Relaxed crystal structures

Cu2HgGeSe3S (Cm), relaxed in r2SCAN:
{"group": "Cm", "cell": {"a": 8.075, "b": 8.102, "c": 6.767, "beta": 126.16}, "sites": [["Cu", "4b", 0, 0.2353, 0], ["Hg", "2a", 0.4936, 0, 0.4832], ["Ge", "2a", 0.9997, 0, 0.481], ["Se", "2a", 0.631, 0, 0.2065], ["Se", "4b", 0.1321, 0.2291, 0.7593], ["S", "2a", 0.0923, 0, 0.2219]]}
